Relaxed surfaces of TaTlF6 (R-3)

Miller indices refer to the conventional cell with roughly a = 7.6 Å, c = 7.8 Å. A slab's termination, or an adsorbate's site, needn't be the most stable one. Unless it was free, the lattice is the bulk crystal's, which may come from another functional.

A (11-20) slab (18 F, 3 Ta and 3 Tl atoms), relaxed in r2SCAN with the first 8 atoms held:
24
Lattice="5.1013 0 0 -1.1393 6.7035 0 0 0 25.5" pbc="T T F"
F 3.639 2.574 11.253
F 0.958 3.755 11.679
F 3.827 5.074 12.324
Tl 2.551 0 12.75
Ta -0.57 3.352 12.75
F 0.135 1.63 13.176
F 3.004 2.949 13.821
F 0.323 4.13 14.247
F 3.085 5.824 7.488
F 1.476 0.495 7.875
F 4.296 1.683 8.529
Ta 3.95 6.691 8.922
Tl 2.006 3.313 9.071
F -0.359 4.999 9.364
F 2.46 6.246 10.051
F 0.869 0.795 10.435
F 3.093 5.909 15.065
F 1.502 0.458 15.449
F 4.321 1.705 16.136
Tl 1.956 3.391 16.429
Ta 0.013 0.013 16.578
F -0.334 5.021 16.971
F 2.486 6.208 17.625
F 0.877 0.879 18.012

A (10-14) slab (36 F, 6 Ta and 6 Tl atoms), relaxed in r2SCAN with the first 22 atoms held:
48
Lattice="7.6065 0 0 0 9.1587 0 0 0 27.0193" pbc="T T F"
F 4.874 6.841 11.184
F 2.306 7.548 11.393
F 7.181 8.688 11.367
F 4.229 0.168 11.919
F 1.497 1.308 11.893
F 6.535 2.015 12.102
Tl 3.803 3.007 12.576
Ta 3.803 7.586 12.576
F 1.071 3.999 13.051
F 3.378 5.846 13.234
F 6.11 4.706 13.26
F 0.426 6.485 13.785
F 5.3 7.625 13.76
F 2.732 8.332 13.969
Tl 0 0.166 14.443
Ta 0 4.745 14.443
F 4.874 1.158 14.918
F 2.306 1.865 15.127
F 7.181 3.005 15.101
F 1.497 4.784 15.627
F 4.229 3.644 15.652
F 6.535 5.491 15.836
F 4.547 3.572 7.419
F 2.033 4.459 8.029
F 4.13 6.086 8.473
Ta 3.683 4.293 8.916
Tl 3.748 9.027 9.018
F 1.094 0.472 9.357
F 6.091 1.153 9.548
F 3.315 2.481 9.507
F 5.277 4.209 9.998
F 0.399 3.017 10.084
F 2.759 4.838 10.529
Ta 7.606 1.273 10.705
Tl 0.007 5.717 10.708
Ta 3.804 1.9 16.315
Tl 3.797 6.615 16.311
F 1.044 7.493 16.49
F 3.405 0.155 16.935
F 6.132 8.123 17.022
F 0.488 0.692 17.513
F 5.319 2.02 17.472
F 2.709 2.701 17.663
Tl 0.056 3.305 18.001
Ta 0.12 8.038 18.104
F 7.28 6.246 18.546
F 1.77 7.872 18.99
F 6.863 8.76 19.6

A (01-12) slab (24 F, 4 Ta and 4 Tl atoms), relaxed in r2SCAN:
32
Lattice="5.1013 0 0 0 7.6065 0 0 0 28.3991" pbc="T T F"
F 4.218 3.415 7.491
F 2.577 5.368 8.466
F 1.976 2.662 8.805
Ta 3.436 3.82 9.144
Tl 0.75 7.594 9.336
F 4.958 4.903 9.643
F 4.379 2.351 9.977
F 3.537 7.227 10.79
F 2.732 4.206 10.9
F 1.919 1.497 11.733
F 1.296 6.566 12.055
Tl 0.317 3.818 12.404
Ta 2.825 0.016 12.533
F 4.35 1.081 12.915
F 3.691 6.102 13.274
F 2.099 0.431 14.235
F 2.977 3.372 14.164
F 1.385 5.308 15.125
F 0.726 2.722 15.484
Ta 2.251 3.788 15.866
Tl 4.759 7.592 15.995
F 3.78 4.844 16.344
F 3.158 2.306 16.666
F 2.344 7.204 17.499
F 1.539 4.183 17.609
F 0.697 1.452 18.422
F 0.118 6.507 18.756
Tl 4.326 3.816 19.063
Ta 1.64 7.59 19.255
F 3.1 1.142 19.595
F 2.499 6.042 19.933
F 0.858 0.388 20.908

A (41-50) slab (48 F, 8 Ta and 8 Tl atoms), relaxed in r2SCAN with the first 32 atoms held:
64
Lattice="7.7869 0 0 -2.5956 11.6191 0 0 0 27.7131" pbc="T T F"
F 6.315 0.818 11.555
F 4.067 2.358 11.638
F 1.472 4.269 11.617
Tl -1.298 5.81 11.7
Ta 2.596 5.81 11.7
F 3.72 7.35 11.783
F 1.124 9.261 11.762
F -1.124 10.801 11.845
F 3.72 4.968 12.993
F 1.472 6.508 13.076
F -1.124 8.419 13.055
Ta 0 9.959 13.138
Tl 3.893 9.959 13.138
F 1.124 1.792 13.2
F 1.124 11.499 13.221
F 6.663 3.332 13.283
F 1.124 9.117 14.43
F 6.663 0.95 14.492
F -1.124 10.657 14.513
Ta 0 2.49 14.575
Tl 3.893 2.49 14.575
F 6.315 5.941 14.637
F 1.124 4.03 14.658
F 4.067 7.481 14.72
F 1.124 1.648 15.868
F 4.067 5.099 15.93
F 6.663 3.188 15.951
Tl 1.298 6.639 16.013
Ta 5.191 6.639 16.013
F -1.472 8.18 16.096
F 3.72 10.091 16.075
F 4.067 0.012 16.158
F -1.319 8.489 7.472
F 4.15 9.962 7.547
F 4.168 7.61 8.764
Ta 5.288 9.134 8.798
F 6.396 1.044 8.925
F 4.012 2.394 8.965
Tl 1.411 9.117 9.034
F -1.374 10.694 8.96
F -1.356 8.264 10.098
F 4.137 0.072 10.174
Ta 5.199 1.682 10.243
F 4.193 9.828 10.226
Tl 1.285 1.525 10.339
F 6.272 3.255 10.357
F 3.71 5.109 10.35
F 1.456 6.662 10.41
F 6.331 5.787 17.303
F 4.076 7.34 17.363
F 1.515 9.194 17.356
Tl -1.285 10.924 17.374
F 6.245 0.757 17.539
F 3.594 2.621 17.487
Ta 2.588 10.767 17.47
F 1.356 4.185 17.616
Tl 6.376 3.333 18.679
F 3.775 10.055 18.748
F 1.374 1.755 18.754
F 1.391 11.405 18.789
Ta 2.499 3.315 18.915
F 3.618 4.839 18.95
F 3.636 2.487 20.166
F 1.319 3.96 20.241

A (12-32) slab (30 F, 5 Ta and 5 Tl atoms), relaxed in r2SCAN:
40
Lattice="6.7997 0 0 -0.8547 9.1188 0 0 0 27.0965" pbc="T T F"
F 1.606 2.482 7.503
F 1.202 0.588 9.391
F 3.55 1.958 9.364
Ta 1.7 2.425 9.368
F 2.3 4.264 9.428
F 4.117 8.243 9.525
F -0.083 3.058 9.573
Tl 1.257 6.923 9.563
F 1.854 2.387 11.305
F -0.723 7.72 11.326
F 5.7 0.983 11.446
F 3.655 6.476 11.416
Ta 4.249 8.296 11.408
Tl 4.606 3.601 11.463
F 2.415 8.824 11.507
F 0.699 5.24 11.642
F 4.378 8.28 13.32
F 2.633 4.534 13.429
Tl 1.263 0.589 13.548
F 0.181 3.357 13.5
Ta 0.836 5.149 13.548
F 1.491 6.941 13.596
F 5.839 5.763 13.667
F 4.093 2.018 13.777
F 0.972 5.057 15.454
F 6.056 1.474 15.589
Tl 3.865 6.697 15.633
F 3.626 0.195 15.65
Ta 4.222 2.001 15.689
F 4.816 3.822 15.681
F 2.394 2.578 15.77
F -0.183 7.911 15.791
Tl 0.414 3.375 17.533
F 1.755 7.24 17.523
F 4.354 2.054 17.571
F 1.324 0.591 17.706
F 6.172 6.033 17.668
Ta -0.029 7.873 17.728
F 4.921 8.339 17.733
F 0.065 7.816 19.594

A (10-10) slab (30 F, 5 Ta and 5 Tl atoms), relaxed in r2SCAN with the first 14 atoms held:
40
Lattice="7.6065 0 0 0 7.7869 0 0 0 26.6483" pbc="T T F"
F 1.497 1.472 11.501
F 3.378 4.067 11.842
F 6.535 1.472 12.238
F 4.874 6.315 12.214
F 0.426 3.72 12.611
F 2.306 6.315 12.952
Tl 3.803 1.298 13.324
Ta 3.803 5.191 13.324
F 5.3 4.067 13.697
F 7.181 6.663 14.037
F 1.071 1.124 14.41
F 2.732 4.067 14.434
F 4.229 6.315 14.807
F 6.11 1.124 15.147
F 3.449 6.565 7.497
F 4.832 1.128 7.837
F 2.309 1.057 8.612
Ta 3.824 7.749 8.921
Tl 3.742 3.838 9.122
F 5.345 6.657 9.36
F 7.159 1.467 9.671
F 1.089 3.714 10.013
F 2.743 6.589 10.034
F 4.223 1.073 10.449
F 6.123 3.738 10.723
Ta 0 2.584 11.115
Tl 7.592 6.527 11.167
Ta 0 0.012 15.533
Tl 0.015 3.856 15.481
F 1.484 6.645 15.925
F 3.384 1.522 16.199
F 4.863 3.793 16.614
F 6.518 6.669 16.635
F 0.447 1.129 16.978
F 2.261 3.726 17.288
Tl 3.865 6.545 17.526
Ta 3.782 2.633 17.727
F 5.297 1.539 18.037
F 2.775 1.468 18.812
F 4.157 3.817 19.151

A (0001) slab (48 F, 8 Ta and 8 Tl atoms), relaxed in r2SCAN with the first 18 atoms held:
64
Lattice="7.6065 0 0 0 13.1748 0 0 0 25.2825" pbc="T T F"
Ta 0 0 11.343
Ta 3.803 6.587 11.343
F 0.426 1.483 12.467
F 4.874 5.477 12.467
F 2.306 6.215 12.467
F 4.229 8.07 12.467
F 1.071 12.065 12.467
F 6.11 12.802 12.467
Tl 0 4.392 12.641
Tl 3.803 10.979 12.641
F 3.378 0.713 12.815
F 5.3 2.568 12.815
F 2.732 3.306 12.815
F 7.181 7.301 12.815
F 1.497 9.156 12.815
F 6.535 9.893 12.815
Ta 3.803 2.196 13.939
Ta 0 8.783 13.939
F 3.558 9.957 7.236
F 6.938 5.206 7.366
Tl 0.234 13.11 7.626
F 2.919 12.552 7.727
F 7.373 2.551 7.828
F 5.484 11.776 7.78
F 1.844 4.216 7.884
Ta 3.884 11.155 8.639
Ta 0.157 4.216 8.72
F 2.261 10.628 9.494
F 4.881 9.882 9.638
F 6.128 3.967 9.703
F 0.475 5.814 9.718
Tl 3.776 2.364 10.042
Tl 0.011 8.629 10.116
F 4.177 12.404 10.076
F 1.469 0.402 10.179
F 6.5 1.046 10.195
F 1.011 3.249 10.173
F 7.239 11.671 10.222
F 3.391 5.064 10.282
F 5.328 6.98 10.278
F 2.7 7.706 10.274
F 1.104 7.665 15.009
F 6.081 8.391 15.004
F 0.412 10.306 15.001
F 4.91 1.15 15.087
F 2.334 1.794 15.104
F 4.171 3.7 15.061
F 2.792 12.122 15.109
F 7.232 2.967 15.207
Tl 3.793 6.742 15.166
Tl 0.028 13.006 15.241
F 6.529 5.488 15.645
F 3.328 9.557 15.564
F 5.282 11.403 15.58
F 1.542 4.743 15.789
Ta 7.526 4.216 16.643
Ta 3.647 11.155 16.563
F 1.96 11.155 17.399
F 5.926 3.594 17.503
F 4.037 12.82 17.455
F 0.884 2.819 17.556
Tl 3.569 2.26 17.656
F 4.471 10.165 17.916
F 0.246 5.414 18.046
